Relaxed structures from a DFT study of interstitial H in amorphous InGaZnO4 (cooled at 3 K/ps)

They can include metastable forms and reference structures, such as a clean host or a free molecule. Learned potentials proposed many of the starting structures, and made any amorphous part.

A periodic cell (24 Ga, 1 H, 24 In, 96 O and 24 Zn atoms, charge -1), relaxed in HSE06:
169
Lattice="12.7568 0 0 0 12.7568 0 0 0 12.7568" pbc="T T T"
Zn 2.618 10.603 0.086
O 12.44 8.268 0.206
O 4.78 4.049 0.32
O 4.825 10.344 0.333
O 10.09 0.94 0.437
O 2.572 8.573 0.414
Ga 8.579 9.031 0.426
O 9.878 10.449 0.43
O 5.335 7.394 0.497
O 1.652 5.443 0.624
O 9.542 7.442 0.648
O 5.124 0.707 0.784
Zn 12.544 4.762 0.932
Ga 4.3 8.724 1.075
Zn 5.294 5.668 1.197
In 11.905 10.112 1.201
Zn 5.7 2.586 1.279
O 11.695 3.079 1.273
Ga 8.395 4.307 1.293
In 6.22 11.639 1.319
Zn 11.997 0.96 1.435
O 2.579 2.386 1.443
In 1.191 7.455 1.563
O 2.476 11.754 1.64
O 7.591 2.692 1.846
O 7.112 5.467 1.839
Zn 8.916 1.216 1.944
Zn 2.591 4.315 1.97
O 7.73 9.636 1.971
O 12.202 6.205 2.218
In 3.594 0.716 2.333
O 11.41 11.929 2.277
O 7.906 12.39 2.402
O 9.7 4.798 2.487
In 10.261 6.91 2.65
O 0.639 9.396 2.661
In 9.379 10.912 2.672
O 4.192 5.317 2.843
O 10.683 9.174 2.81
O 4.007 8.868 2.891
O 5.08 12.042 3.079
O 4.903 2.383 3.158
In 11.031 3.308 3.267
O 2.06 6.773 3.32
O 12.36 1.417 3.413
O 1.295 3.837 3.434
In 1.8 11.061 3.44
Ga 7.172 6.003 3.608
O 9.505 1.977 3.728
Ga 3.917 7.14 3.677
Zn 7.246 8.723 3.726
Zn 7.59 2.698 3.846
O 8.555 7.202 3.783
O 5.862 7.246 3.905
O 2.272 0.585 4.048
Ga 4.787 3.995 3.995
Zn 4.749 10.308 4.008
Ga 1.194 2.142 4.135
Ga 12.098 9.243 4.064
Zn 6.791 12.31 4.088
Ga 11.614 12.52 4.146
In 0.518 5.655 4.256
O 6.636 4.344 4.454
O 9.862 11.818 4.533
O 12.073 7.377 4.575
O 6.628 10.394 4.564
O 0.028 11.088 4.582
H 4.489 1.662 4.697
O 11.648 4.422 4.861
O 7.29 1.163 5.014
O 3.112 10.673 5.063
O 3.616 4.111 5.381
O 3.639 7.219 5.517
O 4.356 1.464 5.646
In 9.32 0.969 5.736
O 11.158 9.438 5.704
O 11.419 0.726 5.825
O 1.174 2.394 6.035
Zn 10.354 4.705 6.22
Ga 11.242 7.663 6.182
In 3.132 12.458 6.234
Ga 3.074 5.637 6.254
Zn 9.683 10.659 6.293
O 8.929 3.258 6.381
O 9.825 6.553 6.382
O 8.33 9.193 6.384
Zn 6.117 1.067 6.51
Zn 6.989 4.316 6.476
O 1.241 5.625 6.488
O 7.073 6.251 6.534
Zn 3.156 2.661 6.688
Zn 5.401 7.126 6.658
O 1.15 8.898 6.651
O 5.29 12.008 6.673
In 3.189 9.158 6.796
In 6.689 10.42 6.758
Ga 0.128 1.076 6.853
O 5.231 8.988 6.892
In 12.737 10.536 6.855
O 8.328 12.09 6.861
O 1.123 12.301 6.906
Ga 8.335 7.465 6.981
O 4.393 5.617 7.539
Zn 0.626 4.015 7.649
O 10.977 11.084 7.784
O 11.786 7.619 7.912
O 3.399 1.024 8.053
O 10.888 4.185 8.141
O 3.244 10.953 8.145
O 9.911 1.317 8.229
Ga 9.41 3.096 8.18
In 0.962 7.151 8.212
O 2.534 3.634 8.326
O 2.902 7.751 8.362
O 6.511 1.148 8.471
O 0.069 1.848 8.541
Ga 6.425 3.073 8.473
In 4.907 12.344 8.707
O 8.508 7.814 8.797
In 8.288 12.548 8.89
Ga 3.811 4.826 9.034
Zn 10.362 7.557 9.142
O 6.784 10.887 9.051
O 0.358 5.2 9.224
O 0.295 10.327 9.316
O 8.099 3.517 9.431
Ga 11.266 1.378 9.52
Ga 2.009 11.097 9.459
In 2.178 1.9 9.579
Ga 11.149 10.7 9.558
O 5.082 3.643 9.655
Zn 8.162 9.425 9.724
Ga 11.479 4.644 9.957
O 9.361 10.944 10.059
O 1.601 12.701 10.233
O 10.111 5.965 10.315
In 3.318 7.958 10.373
O 1.257 7.378 10.497
O 5.215 8.586 10.519
O 11.134 8.835 10.528
O 11.487 12.526 10.479
O 8.815 0.794 10.612
O 11.034 2.895 10.558
O 3.453 5.734 10.576
Zn 8.431 5.128 10.691
O 4.885 12.196 10.729
O 2.509 9.995 10.893
O 1.356 3.233 11.138
Zn 8.102 2.396 11.203
In 1.449 5.33 11.224
O 6.669 5.498 11.244
In 0.465 9.14 11.155
In 5.927 10.409 11.188
O 3.375 1.715 11.368
Ga 5.506 4.063 11.415
Ga 0.291 12.489 11.489
Zn 6.304 7.35 11.559
O 7.65 8.85 11.611
Ga 4.984 0.967 11.722
O 6.258 2.324 11.655
O 12.082 5.326 11.808
In 10.978 7.107 11.971
In 9.288 12.09 11.965
O 8.922 3.87 12.327
O 7.267 11.607 12.299
Zn 10.623 2.75 12.441
O 0.31 10.887 12.378
Ga 1.976 2.181 12.518
O 0.516 1.011 12.728

A periodic cell (24 Ga, 24 In, 96 O and 24 Zn atoms), relaxed in r2SCAN:
168
Lattice="12.7568 0 0 0 12.7568 0 0 0 12.7568" pbc="T T T"
O 0.549 1.021 0.056
Zn 2.618 10.623 0.125
O 4.83 4.038 0.2
O 12.431 8.255 0.226
O 10.09 0.963 0.445
O 2.556 8.583 0.436
O 4.844 10.327 0.36
O 5.276 7.339 0.45
Ga 8.576 9.037 0.497
O 9.88 10.452 0.482
O 1.661 5.437 0.632
O 9.513 7.433 0.705
O 5.208 0.737 0.772
Zn 12.563 4.74 0.983
Ga 4.297 8.701 1.071
Zn 5.718 2.644 1.161
Zn 5.269 5.623 1.196
In 11.91 10.111 1.231
O 11.688 3.069 1.315
Ga 8.427 4.329 1.322
In 6.253 11.62 1.355
Zn 12.018 0.959 1.498
O 2.667 2.45 1.524
In 1.181 7.45 1.583
O 7.636 2.66 1.699
O 2.538 11.807 1.654
O 7.098 5.471 1.818
Zn 8.972 1.195 1.994
O 7.716 9.625 2.045
Zn 2.55 4.389 2.085
O 12.197 6.204 2.243
O 11.423 11.929 2.322
In 3.702 0.786 2.427
O 9.702 4.808 2.536
O 7.904 12.409 2.473
In 10.261 6.912 2.703
O 0.658 9.39 2.689
In 9.371 10.909 2.72
O 4.263 5.269 2.859
O 4.065 8.789 2.899
O 10.685 9.162 2.876
O 5.162 2.394 3.048
O 5.08 12.028 3.102
In 11.016 3.289 3.324
O 1.085 3.81 3.347
O 2.08 6.647 3.283
In 1.804 11.108 3.435
O 12.345 1.399 3.474
Ga 7.125 5.98 3.574
Zn 7.335 2.538 3.703
Ga 3.911 7.076 3.673
O 9.44 1.983 3.762
O 8.52 7.16 3.82
Zn 7.365 8.734 3.96
Zn 4.728 10.275 3.991
O 2.265 0.606 4.075
Ga 4.745 3.847 4.057
Ga 12.115 9.258 4.106
Ga 1.176 2.172 4.19
O 5.853 7.169 4.175
Zn 6.744 12.303 4.153
Ga 11.633 12.5 4.209
In 0.481 5.623 4.284
O 6.625 4.308 4.468
O 12.125 7.39 4.617
O 6.584 10.387 4.589
O 0.06 11.069 4.64
O 9.883 11.779 4.587
O 11.596 4.413 4.938
O 7.266 1.145 5.068
O 3.288 4.083 5.108
O 3.116 10.684 5.079
O 3.528 7.272 5.502
In 9.287 0.921 5.728
O 4.335 1.659 5.676
O 11.248 9.421 5.807
O 11.404 0.705 5.885
O 1.133 2.407 6.087
Ga 3.038 5.604 6.124
In 3.166 12.651 6.096
Ga 11.277 7.624 6.227
O 8.33 9.16 6.221
Zn 7.418 4.526 6.262
Zn 5.449 7.041 6.341
Zn 9.733 10.631 6.341
Zn 10.417 4.705 6.36
O 9.822 6.548 6.377
Zn 5.967 1.132 6.476
O 8.808 3.262 6.496
O 1.208 5.597 6.465
O 5.26 11.999 6.641
Zn 3.243 2.762 6.742
O 7.118 6.248 6.817
In 3.3 9.182 6.76
In 6.701 10.418 6.776
Ga 0.138 1.038 6.898
O 5.304 8.881 6.914
O 8.343 12.021 6.888
O 1.193 12.289 6.927
Ga 8.382 7.515 7.026
O 1.307 8.841 6.995
In 0.065 10.5 6.968
O 4.58 5.277 7.117
Zn 0.67 3.95 7.624
O 11.01 11.088 7.832
O 11.825 7.532 7.953
O 3.402 0.987 8.17
O 10.793 4.172 8.214
In 1.015 7.03 8.238
O 9.899 1.294 8.265
Ga 9.338 3.054 8.282
O 2.566 3.716 8.322
O 3.299 10.789 8.259
O 6.518 1.162 8.392
O 3.102 7.018 8.441
O 0.075 1.838 8.579
In 4.856 12.258 8.685
Ga 3.809 5.129 8.785
O 8.603 7.953 8.796
In 8.309 12.551 8.911
O 6.785 10.904 9.056
O 0.352 5.122 9.241
Zn 10.414 7.577 9.195
Ga 6.389 2.642 9.446
O 8.018 3.555 9.445
O 0.315 10.346 9.363
O 5.045 3.854 9.546
Ga 2.043 11.107 9.519
Ga 11.28 1.37 9.554
In 2.209 1.942 9.623
Ga 11.172 10.704 9.612
Zn 8.175 9.479 9.781
Ga 11.456 4.644 9.991
O 9.375 10.979 10.094
O 10.076 5.972 10.346
O 1.621 12.707 10.293
In 3.368 7.938 10.398
O 1.327 7.35 10.488
O 5.254 8.596 10.483
O 11.024 2.89 10.583
O 11.156 8.855 10.567
O 11.487 12.537 10.558
O 8.772 0.847 10.655
Zn 8.387 5.101 10.703
O 3.601 5.651 10.681
O 4.803 12.137 10.73
O 2.528 9.954 10.932
O 6.252 2.156 11.248
O 1.345 3.215 11.205
In 1.454 5.295 11.239
O 6.647 5.603 11.214
In 0.494 9.118 11.191
In 5.924 10.426 11.209
Ga 5.103 4.584 11.264
O 3.382 1.74 11.43
Zn 8.145 2.296 11.646
Zn 6.375 7.428 11.588
Ga 0.318 12.508 11.554
Ga 4.948 0.898 11.727
O 7.674 8.9 11.655
O 12.078 5.312 11.837
In 10.946 7.087 12.02
In 9.319 12.098 11.982
O 8.947 3.908 12.344
O 7.276 11.639 12.31
O 0.349 10.887 12.426
Zn 10.707 2.768 12.458
Ga 2.012 2.197 12.609
